Relaxed surfaces of MoRu3 (P-6m2)

Miller indices refer to the conventional cell with roughly a = 2.7 Å, c = 8.7 Å. A slab's termination, or an adsorbate's site, needn't be the most stable one. Unless it was free, the lattice is the bulk crystal's, which may come from another functional.

A (0001) slab with O added as an adsorbate (Mo4ORu12), relaxed in RPBE with the first 8 atoms held:
17
Lattice="5.5178 0 0 -2.7589 4.7786 0 0 0 21.2163" pbc="T T F"
Ru 0 1.593 6.208
Ru 2.759 1.593 6.208
Ru -1.379 3.982 6.208
Ru 1.379 3.982 6.208
Mo 0 0 8.283
Mo 2.759 0 8.283
Mo -1.379 2.389 8.283
Mo 1.379 2.389 8.283
Ru -1.381 3.981 10.514
Ru -0.012 1.586 10.648
Ru 2.767 1.586 10.649
Ru 1.377 3.993 10.649
Ru 1.377 2.388 12.643
Ru 2.847 0.051 12.724
Ru 5.424 0.051 12.724
Ru 4.135 2.283 12.724
O -1.382 3.981 13.84

A (0001) slab with O added as an adsorbate (Mo4ORu12), relaxed in RPBE with the first 8 atoms held:
17
Lattice="5.5178 0 0 -2.7589 4.7786 0 0 0 21.2163" pbc="T T F"
Ru 0 0 6.129
Ru 2.759 0 6.129
Ru -1.379 2.389 6.129
Ru 1.379 2.389 6.129
Ru 0 1.593 8.191
Ru 2.759 1.593 8.191
Ru -1.379 3.982 8.191
Ru 1.379 3.982 8.191
Mo 0 0 10.543
Mo 2.759 0.007 10.496
Mo 1.386 2.385 10.496
Mo 4.132 2.386 10.496
Ru 2.758 1.593 12.557
Ru 0 1.688 12.638
Ru -1.297 3.935 12.638
Ru 1.296 3.934 12.638
O 0 0 13.743

A (0001) slab with CO added as an adsorbate (CMo4ORu12), relaxed in RPBE with the first 8 atoms held:
18
Lattice="5.5178 0 0 -2.7589 4.7786 0 0 0 21.2163" pbc="T T F"
Ru 0 1.593 6.208
Ru 2.759 1.593 6.208
Ru -1.379 3.982 6.208
Ru 1.379 3.982 6.208
Mo 0 0 8.283
Mo 2.759 0 8.283
Mo -1.379 2.389 8.283
Mo 1.379 2.389 8.283
Ru 0 1.597 10.607
Ru 2.759 1.592 10.605
Ru -1.375 3.979 10.607
Ru 1.375 3.979 10.607
Ru 2.759 0.026 12.643
Ru 1.404 2.374 12.643
Ru 4.114 2.374 12.643
Ru -2.759 4.778 12.817
C 0 0.01 14.718
O 0 0.017 15.882

A (0001) slab with CO added as an adsorbate (CMo4ORu12), relaxed in RPBE with the first 8 atoms held:
18
Lattice="5.5178 0 0 -2.7589 4.7786 0 0 0 21.2163" pbc="T T F"
Ru 0 1.593 6.208
Ru 2.759 1.593 6.208
Ru -1.379 3.982 6.208
Ru 1.379 3.982 6.208
Mo 0 0 8.283
Mo 2.759 0 8.283
Mo -1.379 2.389 8.283
Mo 1.379 2.389 8.283
Ru 0.008 1.594 10.599
Ru 2.751 1.594 10.598
Ru -1.379 3.979 10.553
Ru 1.379 3.97 10.599
Ru 1.379 2.385 12.63
Ru 2.824 0.033 12.699
Ru 5.453 0.034 12.698
Ru 4.138 2.31 12.698
C -1.379 3.979 14.029
O -1.38 3.978 15.232

A (0001) slab with CO added as an adsorbate (CMo4ORu12), relaxed in RPBE with the first 8 atoms held:
18
Lattice="5.5178 0 0 -2.7589 4.7786 0 0 0 21.2163" pbc="T T F"
Ru 0 0 6.129
Ru 2.759 0 6.129
Ru -1.379 2.389 6.129
Ru 1.379 2.389 6.129
Ru 0 1.593 8.191
Ru 2.759 1.593 8.191
Ru -1.379 3.982 8.191
Ru 1.379 3.982 8.191
Mo -1.38 2.39 10.354
Mo 0.003 0.002 10.542
Mo 2.756 0.002 10.542
Mo 1.379 2.385 10.543
Ru 1.379 3.982 12.572
Ru 0.005 1.59 12.655
Ru 2.752 1.59 12.655
Ru -1.38 3.989 12.654
C 1.379 0.799 14.071
O 1.376 0.797 15.266

A (0001) slab with H added as an adsorbate (HMo7Ru21), relaxed in RPBE with the first 14 atoms held:
29
Lattice="-1.3795 7.1678 0 -6.8973 2.3893 0 0 0 21.2163" pbc="T T F"
Ru -2.759 1.593 6.208
Ru -6.897 3.982 6.208
Ru -4.138 3.982 6.208
Ru -1.379 3.982 6.208
Ru -5.518 6.371 6.208
Ru -2.759 6.371 6.208
Ru -6.897 8.761 6.208
Mo 0 0 8.283
Mo -4.138 2.389 8.283
Mo -1.379 2.389 8.283
Mo -5.518 4.779 8.283
Mo -2.759 4.779 8.283
Mo -6.897 7.168 8.283
Mo -4.138 7.168 8.283
Ru -2.754 1.588 10.6
Ru -6.898 3.982 10.618
Ru -4.135 3.984 10.618
Ru -1.377 3.982 10.611
Ru -5.513 6.376 10.6
Ru -2.762 6.371 10.6
Ru -6.894 8.758 10.618
Ru -6.891 2.391 12.674
Ru -4.139 2.39 12.674
Ru -1.387 2.393 12.651
Ru -5.515 4.774 12.673
Ru -2.747 4.785 12.651
Ru -6.892 7.156 12.651
Ru -4.135 7.167 12.655
H -5.513 3.187 13.749

A (0001) slab with H added as an adsorbate (HMo7Ru21), relaxed in RPBE with the first 14 atoms held:
29
Lattice="-1.3795 7.1678 0 -6.8973 2.3893 0 0 0 21.2163" pbc="T T F"
Ru 0 0 6.129
Ru -4.138 2.389 6.129
Ru -1.379 2.389 6.129
Ru -5.518 4.779 6.129
Ru -2.759 4.779 6.129
Ru -6.897 7.168 6.129
Ru -4.138 7.168 6.129
Ru -2.759 1.593 8.191
Ru -6.897 3.982 8.191
Ru -4.138 3.982 8.191
Ru -1.379 3.982 8.191
Ru -5.518 6.371 8.191
Ru -2.759 6.371 8.191
Ru -6.897 8.761 8.191
Mo -1.378 2.39 10.51
Mo -5.518 4.78 10.51
Mo -2.76 4.779 10.507
Mo -6.897 7.167 10.51
Mo -4.137 7.169 10.507
Mo -1.379 7.167 10.507
Mo -4.138 2.39 10.558
Ru -2.724 1.563 12.625
Ru -6.909 3.992 12.576
Ru -4.129 4.028 12.625
Ru -1.365 3.989 12.576
Ru -5.519 6.357 12.576
Ru -2.759 6.372 12.563
Ru -6.941 8.747 12.625
H -4.138 2.39 13.551

A (0001) slab with O2H added as an adsorbate (HMo7O2Ru21), relaxed in RPBE with the first 14 atoms held:
31
Lattice="-1.3795 7.1678 0 -6.8973 2.3893 0 0 0 21.2163" pbc="T T F"
Ru 0 0 6.129
Ru -4.138 2.389 6.129
Ru -1.379 2.389 6.129
Ru -5.518 4.779 6.129
Ru -2.759 4.779 6.129
Ru -6.897 7.168 6.129
Ru -4.138 7.168 6.129
Ru -2.759 1.593 8.191
Ru -6.897 3.982 8.191
Ru -4.138 3.982 8.191
Ru -1.379 3.982 8.191
Ru -5.518 6.371 8.191
Ru -2.759 6.371 8.191
Ru -6.897 8.761 8.191
Mo -2.766 4.797 10.415
Mo -6.889 7.15 10.418
Mo -4.134 2.381 10.487
Mo -1.389 2.386 10.53
Mo -5.52 4.759 10.459
Mo -4.137 7.163 10.552
Mo -8.25 9.535 10.575
Ru -1.377 4.104 12.506
Ru -5.608 6.315 12.54
Ru -4.163 3.976 12.599
Ru -6.807 8.76 12.636
Ru -2.734 1.6 12.695
Ru -6.908 4.026 12.673
Ru -2.846 6.292 12.713
O -1.339 0.728 13.907
O -4.757 2.75 14.34
H -5.486 3.101 14.886

A (0001) slab with CO added as an adsorbate (CMo7ORu21), relaxed in RPBE with the first 14 atoms held:
30
Lattice="-1.3795 7.1678 0 -6.8973 2.3893 0 0 0 21.2163" pbc="T T F"
Ru -2.759 1.593 6.208
Ru -6.897 3.982 6.208
Ru -4.138 3.982 6.208
Ru -1.379 3.982 6.208
Ru -5.518 6.371 6.208
Ru -2.759 6.371 6.208
Ru -6.897 8.761 6.208
Mo 0 0 8.283
Mo -4.138 2.389 8.283
Mo -1.379 2.389 8.283
Mo -5.518 4.779 8.283
Mo -2.759 4.779 8.283
Mo -6.897 7.168 8.283
Mo -4.138 7.168 8.283
Ru -2.76 1.595 10.578
Ru -6.901 3.977 10.615
Ru -4.142 3.987 10.615
Ru -1.38 3.982 10.639
Ru -5.521 6.369 10.578
Ru -2.757 6.37 10.579
Ru -6.893 8.76 10.615
Ru -6.863 2.379 12.649
Ru -4.149 2.424 12.649
Ru -5.544 4.753 12.649
Ru -1.38 2.408 12.654
Ru -2.743 4.769 12.654
Ru -6.914 7.157 12.654
Ru -4.139 7.167 12.798
C -4.137 7.17 14.692
O -4.136 7.169 15.858

A (0001) slab with CO added as an adsorbate (CMo7ORu21), relaxed in RPBE with the first 14 atoms held:
30
Lattice="-1.3795 7.1678 0 -6.8973 2.3893 0 0 0 21.2163" pbc="T T F"
Ru -2.759 1.593 6.208
Ru -6.897 3.982 6.208
Ru -4.138 3.982 6.208
Ru -1.379 3.982 6.208
Ru -5.518 6.371 6.208
Ru -2.759 6.371 6.208
Ru -6.897 8.761 6.208
Mo 0 0 8.283
Mo -4.138 2.389 8.283
Mo -1.379 2.389 8.283
Mo -5.518 4.779 8.283
Mo -2.759 4.779 8.283
Mo -6.897 7.168 8.283
Mo -4.138 7.168 8.283
Ru -2.759 1.593 10.593
Ru -6.901 3.975 10.591
Ru -4.131 3.983 10.591
Ru -1.392 3.982 10.61
Ru -5.523 6.378 10.591
Ru -2.754 6.383 10.61
Ru -6.891 8.751 10.61
Ru -5.518 4.779 12.635
Ru -2.761 4.848 12.648
Ru -6.957 7.132 12.649
Ru -8.216 9.524 12.648
Ru -4.188 2.439 12.714
Ru -1.313 2.408 12.713
Ru -4.157 7.102 12.713
C -2.76 1.595 14.028
O -2.758 1.592 15.237

A (0001) slab with CO added as an adsorbate (CMo7ORu21), relaxed in RPBE with the first 14 atoms held:
30
Lattice="-1.3795 7.1678 0 -6.8973 2.3893 0 0 0 21.2163" pbc="T T F"
Ru 0 0 6.129
Ru -4.138 2.389 6.129
Ru -1.379 2.389 6.129
Ru -5.518 4.779 6.129
Ru -2.759 4.779 6.129
Ru -6.897 7.168 6.129
Ru -4.138 7.168 6.129
Ru -2.759 1.593 8.191
Ru -6.897 3.982 8.191
Ru -4.138 3.982 8.191
Ru -1.379 3.982 8.191
Ru -5.518 6.371 8.191
Ru -2.759 6.371 8.191
Ru -6.897 8.761 8.191
Mo -0.005 0.003 10.493
Mo -1.375 2.395 10.49
Mo -5.526 4.778 10.491
Mo -2.753 4.781 10.493
Mo -6.893 7.16 10.49
Mo -4.138 7.161 10.493
Mo -4.138 2.389 10.564
Ru -6.925 4.001 12.562
Ru -1.348 3.995 12.562
Ru -5.522 6.337 12.562
Ru -2.758 6.37 12.553
Ru -2.714 1.554 12.665
Ru -4.127 4.038 12.666
Ru -6.952 8.74 12.666
C -4.141 2.386 13.978
O -4.138 2.383 15.185
